Relaxed point defects in YHf3N4 (P63/mmc)

Each is one defect in a periodic cell, named by the atoms that it adds and removes. Nearby atoms may have rearranged, and its site needn't be the most stable one. Unless it was free, the lattice is the bulk crystal's, which may come from another functional.

Ta in place of one Y atom (Hf42N56TaY13), relaxed in r2SCAN:
112
Lattice="6.4849 5.6161 0 1.6212 -8.4242 0 -14.5911 -8.4242 -21.4892" pbc="T T T"
Hf -11.343 -14.04 -21.473
Hf -12.973 -11.231 -21.478
Hf -9.725 -11.237 -21.477
Hf -6.488 -11.234 -21.472
Hf -11.34 -8.42 -21.478
Hf -8.105 -8.419 -21.473
Hf -9.725 -5.614 -21.475
N -11.354 -12.169 -20.177
N -8.117 -12.168 -20.166
N -12.966 -9.35 -20.178
N -9.721 -9.364 -20.177
N -6.48 -9.36 -20.165
N -11.34 -6.564 -20.166
N -8.098 -6.54 -20.166
Hf -9.727 -13.109 -18.859
Hf -11.345 -10.296 -18.865
Hf -9.716 -7.488 -18.859
Hf -8.106 -4.674 -18.858
Hf -8.099 -10.296 -18.85
Hf -4.865 -10.292 -18.844
Hf -6.484 -7.493 -18.848
N -9.729 -11.238 -17.676
N -11.336 -8.426 -17.677
N -9.723 -5.616 -17.675
N -6.482 -5.608 -17.677
N -6.48 -11.176 -17.635
N -8.052 -8.451 -17.632
N -4.906 -8.452 -17.636
Y -8.096 -12.136 -16.117
Y -9.682 -9.379 -16.117
Ta -6.486 -9.359 -16.116
Y -3.267 -9.37 -16.116
Y -8.077 -6.571 -16.116
Y -4.896 -6.58 -16.116
Y -6.486 -3.7 -16.116
N -6.479 -11.178 -14.599
N -8.053 -8.452 -14.6
N -4.905 -8.451 -14.596
N -9.723 -5.617 -14.558
N -6.481 -5.607 -14.556
N -3.245 -5.622 -14.556
N -4.85 -2.81 -14.555
Hf -8.095 -10.295 -13.387
Hf -4.864 -10.29 -13.388
Hf -6.482 -7.492 -13.387
Hf -3.24 -7.492 -13.376
Hf -8.105 -4.672 -13.372
Hf -4.859 -4.678 -13.369
Hf -3.23 -1.871 -13.373
N -6.481 -9.358 -12.068
N -3.233 -9.37 -12.067
N -4.868 -6.552 -12.055
N -1.634 -6.551 -12.066
N -6.478 -3.734 -12.056
N -3.234 -3.748 -12.054
N -1.611 -0.923 -12.066
Hf -4.857 -8.426 -10.759
Hf -1.618 -8.422 -10.757
Hf -6.489 -5.612 -10.754
Hf -3.24 -5.62 -10.754
Hf -0.001 -5.617 -10.76
Hf -4.858 -2.806 -10.753
Hf -1.618 -2.803 -10.761
N -4.865 -10.296 -9.459
N -3.243 -7.487 -9.455
N 0.003 -7.488 -9.455
N -4.861 -4.68 -9.458
N -1.62 -4.676 -9.459
N -3.24 -1.873 -9.456
N 0.004 -1.872 -9.46
Hf -3.242 -9.358 -8.135
Hf -1.62 -6.554 -8.135
Hf -4.865 -6.549 -8.133
Hf 1.621 -6.549 -8.133
Hf -3.243 -3.743 -8.131
Hf 0.001 -3.744 -8.128
Hf -1.623 -0.934 -8.134
N -1.621 -8.422 -6.944
N -3.243 -5.614 -6.943
N -0.002 -5.612 -6.946
N 3.243 -5.615 -6.943
N -1.62 -2.806 -6.945
N 1.621 -2.806 -6.946
N -0.002 0.003 -6.943
Y 0 -7.486 -5.372
Y -1.621 -4.678 -5.37
Y 1.622 -4.677 -5.371
Y -3.244 -1.87 -5.372
Y -0.001 -1.869 -5.37
Y 3.242 -1.87 -5.374
Y 1.622 0.938 -5.37
N 0 -5.614 -3.797
N 3.241 -5.615 -3.796
N -1.621 -2.806 -3.798
N 1.62 -2.806 -3.799
N 4.864 -2.807 -3.8
N -0.002 0.003 -3.798
N 3.243 0.002 -3.798
Hf 1.622 -6.549 -2.614
Hf 0 -3.742 -2.607
Hf 3.243 -3.741 -2.61
Hf -1.621 -0.936 -2.607
Hf 1.622 -0.933 -2.611
Hf 4.865 -0.935 -2.611
Hf 3.245 1.875 -2.609
N 1.626 -4.681 -1.284
N 4.864 -4.679 -1.289
N 0.005 -1.868 -1.288
N 3.244 -1.87 -1.284
N 6.487 -1.867 -1.284
N 1.621 0.935 -1.282
N 4.865 0.937 -1.288

Ta in place of one Hf atom (Hf41N56TaY14), relaxed in r2SCAN:
112
Lattice="6.4849 5.6161 0 1.6212 -8.4242 0 -14.5911 -8.4242 -21.4892" pbc="T T T"
N -11.345 -12.166 -20.195
N -8.106 -12.167 -20.195
N -12.965 -9.36 -20.196
N -9.726 -9.361 -20.196
N -6.482 -9.362 -20.196
N -11.348 -6.551 -20.196
N -8.104 -6.551 -20.194
Hf -9.723 -13.106 -18.871
Hf -11.345 -10.297 -18.87
Hf -8.101 -10.295 -18.871
Hf -4.861 -10.296 -18.87
Hf -9.722 -7.488 -18.87
Hf -6.481 -7.488 -18.872
Hf -8.104 -4.679 -18.872
N -9.722 -11.232 -17.684
N -6.48 -11.232 -17.681
N -11.345 -8.424 -17.684
N -8.1 -8.425 -17.681
N -4.86 -8.425 -17.682
N -9.722 -5.617 -17.679
N -6.479 -5.616 -17.683
Y -8.102 -12.168 -16.111
Y -9.725 -9.359 -16.11
Y -6.48 -9.361 -16.109
Y -3.237 -9.361 -16.112
Y -8.101 -6.553 -16.11
Y -4.856 -6.553 -16.109
Y -6.481 -3.748 -16.11
N -6.48 -11.229 -14.547
N -8.098 -8.427 -14.546
N -4.863 -8.426 -14.547
N -9.722 -5.617 -14.534
N -6.485 -5.618 -14.546
N -3.235 -5.62 -14.545
N -4.857 -2.806 -14.544
Hf -3.245 -7.493 -13.363
Hf -8.1 -4.667 -13.361
Hf -4.861 -4.681 -13.371
Hf -1.621 -4.682 -13.351
Hf -3.23 -1.875 -13.361
Hf -4.854 -10.295 -13.35
Hf -6.482 -7.482 -13.35
N -6.482 -9.36 -12.048
N -3.241 -9.352 -12.029
N -4.844 -6.551 -12.024
N -1.611 -6.552 -12.029
N -6.49 -3.755 -12.024
N -3.245 -3.729 -12.022
N -1.624 -0.942 -12.029
Hf -4.892 -8.438 -10.71
Hf -1.619 -8.423 -10.742
Hf -6.487 -5.624 -10.74
Hf -3.231 -5.612 -10.74
Hf 0.003 -5.578 -10.706
Hf -4.868 -2.802 -10.744
Hf -1.581 -2.828 -10.701
N -4.817 -10.312 -9.443
N -3.245 -7.491 -9.449
N 0.002 -7.483 -9.448
N -4.862 -4.676 -9.448
N -1.665 -4.71 -9.443
N -3.239 -1.875 -9.449
N 0.002 -1.821 -9.44
Ta -0.007 -3.745 -8.231
Hf -3.26 -9.358 -8.117
Hf -1.611 -6.533 -8.12
Hf 1.608 -6.535 -8.124
Hf -3.221 -3.74 -8.123
Hf 1.612 -0.956 -8.126
Hf -1.612 -0.948 -8.12
N -1.623 -8.422 -6.952
N -3.246 -5.612 -6.944
N 0.002 -5.598 -6.938
N 3.242 -5.615 -6.945
N -1.608 -2.812 -6.941
N 1.607 -2.812 -6.94
N 0 0.005 -6.944
Y -0.001 -7.483 -5.373
Y -1.612 -4.673 -5.386
Y 1.611 -4.669 -5.387
Y -3.241 -1.869 -5.372
Y -0.002 -1.88 -5.386
Y 3.242 -1.869 -5.371
Y 1.62 0.94 -5.376
N 0.001 -5.613 -3.813
N 3.241 -5.613 -3.813
N -1.622 -2.806 -3.813
N 1.619 -2.804 -3.813
N 4.862 -2.806 -3.813
N 0 0.003 -3.814
N 3.242 0.003 -3.813
Hf 1.623 -6.547 -2.623
Hf 0.001 -3.74 -2.612
Hf 3.243 -3.742 -2.628
Hf -1.619 -0.932 -2.626
Hf 1.619 -0.934 -2.624
Hf 4.864 -0.931 -2.627
Hf 3.246 1.873 -2.625
N 1.625 -4.678 -1.297
N 4.866 -4.678 -1.296
N 0.001 -1.868 -1.298
N 3.245 -1.871 -1.295
N 6.486 -1.87 -1.296
N 1.625 0.939 -1.297
N 4.863 0.936 -1.297
Hf 3.241 -5.614 -0.002
Hf 1.622 -2.809 -0.002
Hf 4.867 -2.807 0
Hf 0.002 -0.002 -0.003
Hf 3.246 0.004 -0.002
Hf 6.486 0.001 -0.002
Hf 4.868 2.809 -0.002

Ta in place of one N atom (Hf42N55TaY14), relaxed in r2SCAN:
112
Lattice="6.4849 5.6161 0 1.6212 -8.4242 0 -14.5911 -8.4242 -21.4892" pbc="T T T"
Hf -6.482 -11.229 -21.472
N -11.349 -12.166 -20.256
N -8.112 -12.171 -20.232
N -12.957 -9.366 -20.232
N -9.708 -9.37 -20.238
N -6.484 -9.345 -20.231
N -11.361 -6.561 -20.24
N -8.105 -6.533 -20.241
Hf -9.745 -13.117 -18.952
Hf -11.324 -10.305 -18.95
Hf -6.483 -7.462 -18.952
Hf -8.075 -10.307 -18.854
Hf -4.884 -10.312 -18.858
Hf -9.724 -7.485 -18.922
Hf -8.107 -4.65 -18.854
N -6.423 -5.675 -17.751
N -9.804 -11.251 -17.75
N -11.233 -8.461 -17.741
N -8.13 -8.306 -17.74
N -4.836 -8.341 -17.75
N -9.811 -5.696 -17.738
Ta -6.477 -11.227 -16.691
Y -8.477 -12.394 -16.131
Y -3.336 -9.452 -16.14
Y -9.598 -9.391 -16.138
Y -6.496 -8.916 -16.132
Y -4.86 -6.552 -16.103
Y -8.141 -6.423 -16.138
Y -6.097 -3.956 -16.127
N -6.481 -11.235 -14.463
N -8.126 -8.388 -14.516
N -4.853 -8.416 -14.5
N -9.743 -5.652 -14.515
N -6.478 -5.628 -14.5
N -3.251 -5.611 -14.504
N -4.819 -2.804 -14.516
Hf -4.862 -10.297 -13.362
Hf -8.106 -4.679 -13.36
Hf -1.617 -4.68 -13.36
Hf -6.484 -7.47 -13.307
Hf -3.253 -7.496 -13.31
Hf -4.844 -4.686 -13.307
Hf -3.24 -1.871 -13.328
N -6.481 -9.372 -12.021
N -3.253 -9.366 -12.022
N -4.861 -6.552 -12.01
N -1.608 -6.543 -12.021
N -6.495 -3.736 -12.021
N -3.229 -3.748 -12.022
N -1.62 -0.923 -12.02
Hf -4.862 -8.42 -10.73
Hf -1.619 -8.43 -10.731
Hf -6.479 -5.616 -10.732
Hf -3.245 -5.615 -10.732
Hf 0.002 -5.615 -10.733
Hf -4.853 -2.803 -10.73
Hf -1.626 -2.805 -10.732
N -4.865 -10.295 -9.442
N -3.234 -7.486 -9.437
N 0.002 -7.485 -9.441
N -4.867 -4.678 -9.436
N -1.616 -4.681 -9.44
N -3.241 -1.869 -9.435
N 0.002 -1.877 -9.438
Hf -3.242 -9.362 -8.122
Hf -4.863 -6.55 -8.118
Hf -1.622 -6.551 -8.115
Hf 1.623 -6.552 -8.116
Hf -3.24 -3.742 -8.124
Hf 0.003 -3.742 -8.114
Hf -1.621 -0.934 -8.123
N -1.621 -8.422 -6.942
N -3.241 -5.614 -6.94
N 0.001 -5.614 -6.943
N 3.244 -5.615 -6.94
N -1.62 -2.805 -6.94
N 1.623 -2.806 -6.94
N 0.001 -0.001 -6.938
Y 0.003 -7.486 -5.382
Y -1.622 -4.68 -5.383
Y 1.623 -4.677 -5.383
Y -3.241 -1.873 -5.386
Y 0.001 -1.872 -5.383
Y 3.248 -1.871 -5.385
Y 1.622 0.94 -5.383
N 0.004 -5.617 -3.822
N 3.244 -5.615 -3.823
N -1.618 -2.803 -3.824
N 1.622 -2.805 -3.822
N 4.865 -2.807 -3.823
N 0.002 0 -3.82
N 3.238 0 -3.823
Hf 1.627 -6.551 -2.636
Hf -0.003 -3.748 -2.64
Hf 3.243 -3.743 -2.648
Hf -1.621 -0.93 -2.635
Hf 1.623 -0.937 -2.636
Hf 4.865 -0.93 -2.639
Hf 3.251 1.872 -2.638
N 1.623 -4.676 -1.326
N 4.866 -4.681 -1.327
N 0.006 -1.86 -1.324
N 3.247 -1.871 -1.325
N 6.496 -1.879 -1.325
N 1.611 0.933 -1.325
N 4.867 0.939 -1.327
Hf 3.245 -5.62 -0.038
Hf 1.621 -2.805 -0.036
Hf 4.87 -2.807 -0.039
Hf 3.231 0.022 -0.045
Hf 6.477 -0.021 -0.046
Hf 4.888 2.812 -0.043
